Relaxed surfaces of NbGaGe (Cmcm)

Miller indices refer to the conventional cell with roughly a = 3.7 Å, b = 14.4 Å, c = 3.7 Å. A slab's termination, or an adsorbate's site, needn't be the most stable one. Unless it was free, the lattice is the bulk crystal's, which may come from another functional.

A (010) slab (4 Ga, 4 Ge and 4 Nb atoms), relaxed in RPBE:
12
Lattice="3.7328 0 0 0 3.7357 0 0 0 27.3991" pbc="T T F"
Ge 0 0.934 7.353
Nb 1.866 2.802 7.895
Ga 1.866 0.934 10.048
Ga 0 2.802 10.032
Nb 0 0.934 12.253
Ge 1.866 2.802 12.722
Ge 1.866 0.934 14.677
Nb 0 2.802 15.146
Ga 0 0.934 17.367
Ga 1.866 2.802 17.351
Nb 1.866 0.934 19.505
Ge 0 2.802 20.046

A (010) slab with H added as an adsorbate (16 Ga, 16 Ge, 1 H and 16 Nb atoms), relaxed in RPBE with the first 24 atoms held:
49
Lattice="0 7.4715 0 -7.4655 -3.7357 0 0 0 27.3991" pbc="T T F"
Ge -3.733 0.934 6.103
Ge 0 0.934 6.103
Ge -3.733 4.67 6.103
Ge 0 4.67 6.103
Nb -5.599 -0.934 6.645
Nb -1.866 -0.934 6.645
Nb -5.599 2.802 6.645
Nb -1.866 2.802 6.645
Ga -5.599 -2.802 8.798
Ga -3.733 -0.934 8.782
Ga -5.599 0.934 8.798
Ga -1.866 0.934 8.798
Ga -3.733 2.802 8.782
Ga 0 2.802 8.782
Ga -1.866 4.67 8.798
Ga 0 6.538 8.782
Nb -3.733 0.934 11.003
Nb 0 0.934 11.003
Nb -3.733 4.67 11.003
Nb 0 4.67 11.003
Ge -5.599 -0.934 11.472
Ge -1.866 -0.934 11.472
Ge -5.599 2.802 11.472
Ge -1.866 2.802 11.472
Ge -5.601 -2.802 13.431
Ge -5.598 0.934 13.431
Ge -1.867 0.934 13.431
Ge -1.867 4.67 13.427
Nb -3.732 -0.934 13.886
Nb -3.732 2.802 13.886
Nb -0.001 2.802 13.886
Nb -0.001 6.537 13.886
Ga -5.599 -0.934 16.097
Ga -3.731 0.934 16.112
Ga -0.001 0.934 16.111
Ga -5.599 2.802 16.097
Ga -1.866 2.804 16.104
Ga -3.73 4.67 16.113
Ga -0.002 4.67 16.113
Ga -1.866 6.535 16.104
Nb -5.612 0.934 18.249
Nb -5.586 4.67 18.249
Nb -1.866 4.67 18.245
Nb -1.866 0.934 18.318
Ge -7.461 -0.934 18.79
Ge -3.737 -0.934 18.79
Ge -7.461 2.801 18.79
Ge -3.737 2.802 18.79
H -1.867 0.933 20.13

A (010) slab with H added as an adsorbate (16 Ga, 16 Ge, 1 H and 16 Nb atoms), relaxed in RPBE with the first 24 atoms held:
49
Lattice="0 7.4715 0 -7.4655 -3.7357 0 0 0 27.3991" pbc="T T F"
Ge -3.733 0.934 6.103
Ge 0 0.934 6.103
Ge -3.733 4.67 6.103
Ge 0 4.67 6.103
Nb -5.599 -0.934 6.645
Nb -1.866 -0.934 6.645
Nb -5.599 2.802 6.645
Nb -1.866 2.802 6.645
Ga -5.599 -2.802 8.798
Ga -3.733 -0.934 8.782
Ga -5.599 0.934 8.798
Ga -1.866 0.934 8.798
Ga -3.733 2.802 8.782
Ga 0 2.802 8.782
Ga -1.866 4.67 8.798
Ga 0 6.538 8.782
Nb -3.733 0.934 11.003
Nb 0 0.934 11.003
Nb -3.733 4.67 11.003
Nb 0 4.67 11.003
Ge -5.599 -0.934 11.472
Ge -1.866 -0.934 11.472
Ge -5.599 2.802 11.472
Ge -1.866 2.802 11.472
Ge -5.599 -2.802 13.424
Ge -5.599 0.934 13.428
Ge -1.866 0.934 13.424
Ge -1.866 4.67 13.428
Nb -3.733 -0.934 13.895
Nb -3.733 2.802 13.895
Nb 0 2.802 13.892
Nb 0 6.537 13.892
Ga -5.595 -0.936 16.092
Ga -1.87 -0.933 16.092
Ga -3.734 0.934 16.105
Ga 0 0.934 16.098
Ga -5.595 2.803 16.092
Ga -1.871 2.8 16.092
Ga -3.732 4.669 16.105
Ga 0 4.669 16.101
Nb -5.554 0.933 18.239
Nb -1.911 4.669 18.239
Nb -5.618 -2.802 18.257
Nb -1.847 0.934 18.257
Ge 0 2.876 18.747
Ge 0 6.462 18.746
Ge -3.733 -0.934 18.852
Ge -3.733 2.802 18.852
H 0 0.942 19.425

A (010) slab with N added as an adsorbate (16 Ga, 16 Ge, 1 N and 16 Nb atoms), relaxed in RPBE with the first 24 atoms held:
49
Lattice="0 7.4715 0 -7.4655 -3.7357 0 0 0 27.3991" pbc="T T F"
Ge -3.733 0.934 6.103
Ge 0 0.934 6.103
Ge -3.733 4.67 6.103
Ge 0 4.67 6.103
Nb -5.599 -0.934 6.645
Nb -1.866 -0.934 6.645
Nb -5.599 2.802 6.645
Nb -1.866 2.802 6.645
Ga -5.599 -2.802 8.798
Ga -3.733 -0.934 8.782
Ga -5.599 0.934 8.798
Ga -1.866 0.934 8.798
Ga -3.733 2.802 8.782
Ga 0 2.802 8.782
Ga -1.866 4.67 8.798
Ga 0 6.538 8.782
Nb -3.733 0.934 11.003
Nb 0 0.934 11.003
Nb -3.733 4.67 11.003
Nb 0 4.67 11.003
Ge -5.599 -0.934 11.472
Ge -1.866 -0.934 11.472
Ge -5.599 2.802 11.472
Ge -1.866 2.802 11.472
Ge -5.599 -2.802 13.443
Ge -5.599 0.934 13.443
Ge -1.866 0.931 13.432
Ge -1.866 4.672 13.432
Nb -3.744 -0.934 13.872
Nb -7.454 2.802 13.872
Nb -3.731 2.802 13.89
Nb -0.001 2.802 13.89
Ga -7.459 -2.816 16.123
Ga -5.615 -0.934 16.116
Ga -1.866 -0.934 16.054
Ga -7.459 0.948 16.123
Ga -3.739 0.92 16.123
Ga -5.584 2.802 16.116
Ga -1.866 2.802 16.083
Ga -3.739 4.684 16.123
Nb -1.866 0.957 18.246
Nb -1.866 4.647 18.246
Nb -5.599 -2.802 18.266
Nb -5.599 0.934 18.266
Ge -3.718 -0.934 18.742
Ge -0.014 6.538 18.742
Ge -7.427 -0.934 19.009
Ge -3.771 2.802 19.009
N -1.866 2.802 19.559

A (010) slab (16 Ga, 16 Ge and 16 Nb atoms), relaxed in RPBE with the first 24 atoms held:
48
Lattice="0 7.4715 0 -7.4655 -3.7357 0 0 0 27.3991" pbc="T T F"
Ge -3.733 0.934 6.103
Ge 0 0.934 6.103
Ge -3.733 4.67 6.103
Ge 0 4.67 6.103
Nb -5.599 -0.934 6.645
Nb -1.866 -0.934 6.645
Nb -5.599 2.802 6.645
Nb -1.866 2.802 6.645
Ga -5.599 -2.802 8.798
Ga -3.733 -0.934 8.782
Ga -5.599 0.934 8.798
Ga -1.866 0.934 8.798
Ga -3.733 2.802 8.782
Ga 0 2.802 8.782
Ga -1.866 4.67 8.798
Ga 0 6.538 8.782
Nb -3.733 0.934 11.003
Nb 0 0.934 11.003
Nb -3.733 4.67 11.003
Nb 0 4.67 11.003
Ge -5.599 -0.934 11.472
Ge -1.866 -0.934 11.472
Ge -5.599 2.802 11.472
Ge -1.866 2.802 11.472
Ge -5.599 -2.802 13.426
Ge -5.599 0.934 13.426
Ge -1.866 0.933 13.427
Ge -1.866 4.67 13.427
Nb -3.733 -0.934 13.891
Nb -3.733 2.802 13.89
Nb 0 2.802 13.89
Nb 0 6.538 13.891
Ga -5.599 -0.934 16.098
Ga -1.866 -0.934 16.099
Ga -3.733 0.934 16.111
Ga 0 0.934 16.111
Ga -5.599 2.802 16.098
Ga -1.866 2.802 16.097
Ga -3.733 4.67 16.111
Ga 0 4.67 16.111
Nb -5.599 -2.802 18.251
Nb -5.599 0.934 18.251
Nb -1.866 0.934 18.251
Nb -1.866 4.67 18.251
Ge -3.732 -0.934 18.79
Ge -3.733 2.802 18.789
Ge 0 2.802 18.789
Ge 0 6.538 18.79
